Relaxed structures from a DFT study of a free-standing (101) film of 6 cation layers cut from polar orthorhombic (Pmn21) HfO2; indexed on a 3.4 × 5.1 × 3.8 Å cell, 1×2 cell, with 1 × (O²⁻ added on the positive face and O²⁻ taken off on the negative face) per 52 Å² cell

They can include metastable forms, forms that only their symmetry keeps from distorting, and reference structures, such as a clean host or a free molecule. Many lattices were held, and may come from another functional. Learned potentials proposed many of the starting structures, and made any amorphous part.

A film (24 Hf and 48 O atoms), relaxed in r2SCAN+rVV10:
72
Lattice="5.0933 0 0 0 10.2625 0 0 0 29.1" pbc="T T F"
O 3.191 4.511 6.979
O 0.899 2.24 7.129
O 2.994 7.376 7.242
O 3.734 10.191 7.412
Hf 4.041 5.895 8.037
Hf 1.983 3.517 8.149
Hf 4.92 1.15 8.335
Hf 2.803 8.854 8.51
O 0.526 4.786 8.844
O 3.413 2.353 9.128
O 1.161 10.069 9.135
O 3.112 5.031 9.598
O 4.07 7.525 9.578
O 1.514 7.648 9.712
O 0.92 2.407 9.762
O 3.701 10.099 10.229
Hf 0.226 8.813 10.739
Hf 2.409 1.421 10.765
Hf 5.006 3.953 10.758
Hf 2.641 6.56 10.984
O 1.02 5.44 11.61
O 1.093 0.204 11.802
O 3.87 2.363 11.885
O 3.729 5.01 12.042
O 1.311 2.852 12.129
O 3.915 7.811 12.139
O 1.365 7.829 12.243
Hf 0.213 1.365 13.36
Hf 2.705 3.8 13.423
Hf 0.073 6.381 13.407
Hf 2.616 8.793 13.601
O 3.588 0.326 13.947
O 1.043 4.762 14.235
O 1.045 9.903 14.33
O 3.556 5.52 14.355
O 4.115 2.791 14.54
O 1.564 2.282 14.618
O 1.491 7.374 14.741
O 4.058 7.919 14.755
Hf 2.947 1.298 15.908
Hf 0.402 3.732 15.969
Hf 0.439 8.855 16.041
Hf 2.95 6.455 16.097
O 3.891 4.709 16.732
O 1.374 0.319 16.763
O 3.92 9.897 16.798
O 1.378 5.384 16.935
O 4.373 2.217 17.061
O 1.827 2.768 17.112
O 1.863 7.935 17.238
O 4.409 7.413 17.281
Hf 3.114 3.807 18.44
Hf 0.648 1.251 18.48
Hf 0.682 6.51 18.644
Hf 3.364 8.882 18.593
O 4.113 5.455 19.201
O 1.696 9.839 19.24
O 4.225 0.326 19.496
O 4.567 2.876 19.511
O 1.98 2.273 19.629
O 1.668 4.896 19.554
O 2.335 7.391 19.678
O 4.87 7.991 19.897
Hf 3.375 1.502 20.985
Hf 0.69 3.634 21.078
Hf 3.136 5.747 21.076
Hf 1.423 8.642 21.06
O 2.617 3.776 21.656
O 4.937 5.29 21.733
O 2.451 10.201 21.76
O 5.009 2.014 21.938
O 2.236 7.205 22.121

A film (24 Hf and 48 O atoms), relaxed in r2SCAN+rVV10:
72
Lattice="5.0933 0 0 0 10.2625 0 0 0 29.1" pbc="T T F"
O 1.704 4.646 6.983
O 1.667 7.595 7.137
O 3.912 2.28 7.231
Hf 0.801 5.995 8.049
Hf 2.806 3.624 8.239
Hf 2.174 8.743 8.614
Hf 4.778 1.309 8.66
O 4.32 4.932 8.728
O 0.457 9.72 8.962
O 3.06 0.285 9.147
O 1.304 2.448 9.256
O 1.766 5.009 9.561
O 1.061 7.398 9.705
O 3.566 7.75 9.675
O 3.856 2.607 9.898
Hf 0.163 4.031 10.681
Hf 4.945 8.803 10.933
Hf 2.446 1.333 10.954
Hf 2.5 6.486 11.032
O 0.683 0.39 11.483
O 3.542 4.748 11.593
O 3.299 9.846 11.709
O 0.923 5.502 11.883
O 1.212 2.851 11.976
O 3.922 7.443 12.216
O 1.352 7.954 12.157
O 3.622 2.15 12.347
Hf 0.134 1.358 13.426
Hf 2.751 3.775 13.406
Hf 2.741 8.907 13.515
Hf 0.219 6.493 13.561
O 1.084 9.898 14.137
O 3.657 5.496 14.215
O 3.7 0.3 14.339
O 1.161 4.802 14.332
O 1.614 2.302 14.56
O 4.166 2.851 14.648
O 1.624 7.459 14.739
O 4.162 7.957 14.728
Hf 3.015 1.38 15.982
Hf 0.488 3.78 15.989
Hf 3.06 6.488 16.044
Hf 0.452 8.924 16.046
O 1.38 0.39 16.666
O 3.997 4.788 16.741
O 3.986 9.971 16.943
O 1.517 5.436 16.95
O 1.894 2.845 17.133
O 4.418 2.323 17.153
O 4.495 7.438 17.209
O 1.93 7.964 17.245
Hf 0.635 1.308 18.445
Hf 3.235 3.882 18.51
Hf 0.902 6.504 18.622
Hf 3.297 8.872 18.629
O 4.309 5.553 19.226
O 1.629 9.924 19.17
O 4.275 0.225 19.552
O 2.061 2.246 19.557
O 1.76 4.802 19.592
O 4.576 2.854 19.651
O 4.932 7.998 19.674
O 2.38 7.403 19.9
Hf 0.882 3.592 21.029
Hf 3.294 1.475 21.097
Hf 4.02 6.732 21.059
Hf 0.646 9.619 21.065
O 0.128 1.321 21.668
O 2.451 10.064 21.713
O 5.011 5.159 21.767
O 2.507 3.063 21.995
O 4.854 8.159 22.117

A film (24 Hf and 48 O atoms), relaxed in r2SCAN+rVV10:
72
Lattice="5.0933 0 0 0 10.2625 0 0 0 29.3" pbc="T T F"
O 4.525 1.374 7.048
O 1.778 3.732 7.012
O 4.581 8.77 7.096
O 4.318 5.798 7.234
Hf 0.644 2.544 8.031
Hf 3.619 10.243 8.039
Hf 2.932 4.836 8.178
Hf 5.044 7.304 8.312
O 2.007 1.179 8.613
O 1.773 6.389 8.677
O 4.191 3.453 9.177
O 3.816 8.642 9.489
O 1.228 8.585 9.61
O 1.625 3.613 9.685
O 4.314 0.823 9.786
O 4.071 5.979 9.891
Hf 2.748 2.076 10.478
Hf 2.556 7.342 10.523
Hf 0.096 4.458 10.878
Hf 0.068 9.539 10.945
O 1.44 0.832 11.35
O 1.361 5.967 11.409
O 4.124 2.879 11.822
O 4.066 7.986 11.965
O 1.584 3.276 12.196
O 1.543 8.42 12.206
O 4.272 0.213 12.61
O 4.326 5.269 12.634
Hf 0.511 1.74 13.106
Hf 0.483 6.841 13.152
Hf 3.032 3.984 13.534
Hf 3.042 9.112 13.552
O 1.777 0.432 13.995
O 1.794 5.557 14.034
O 4.128 2.427 14.474
O 4.125 7.541 14.534
O 1.545 2.843 14.776
O 1.553 7.967 14.813
O 3.881 4.821 15.322
O 3.875 9.952 15.286
Hf 2.614 1.273 15.739
Hf 2.654 6.416 15.783
Hf 0.115 3.554 16.166
Hf 0.069 8.646 16.183
O 1.32 10.237 16.645
O 1.391 5.099 16.709
O 4.117 2 17.084
O 4.122 7.074 17.122
O 1.617 2.397 17.341
O 1.581 7.521 17.46
O 4.255 9.523 17.891
O 4.404 4.356 18.017
Hf 0.399 0.862 18.346
Hf 0.569 5.928 18.449
Hf 3.06 3.019 18.786
Hf 2.988 8.293 18.828
O 1.526 9.707 19.366
O 1.737 4.518 19.528
O 4.211 6.794 19.642
O 3.948 1.45 19.672
O 1.444 1.974 19.789
O 1.66 7.037 20.123
O 3.763 9.197 20.617
O 4.016 3.94 20.765
Hf 2.333 0.445 21.03
Hf 3.014 5.687 21.143
Hf 0.833 3.37 21.237
Hf 0.16 8.033 21.242
O 1.315 9.358 22.063
O 1.676 1.912 22.243
O 1.566 4.901 22.184
O 4.171 6.783 22.288
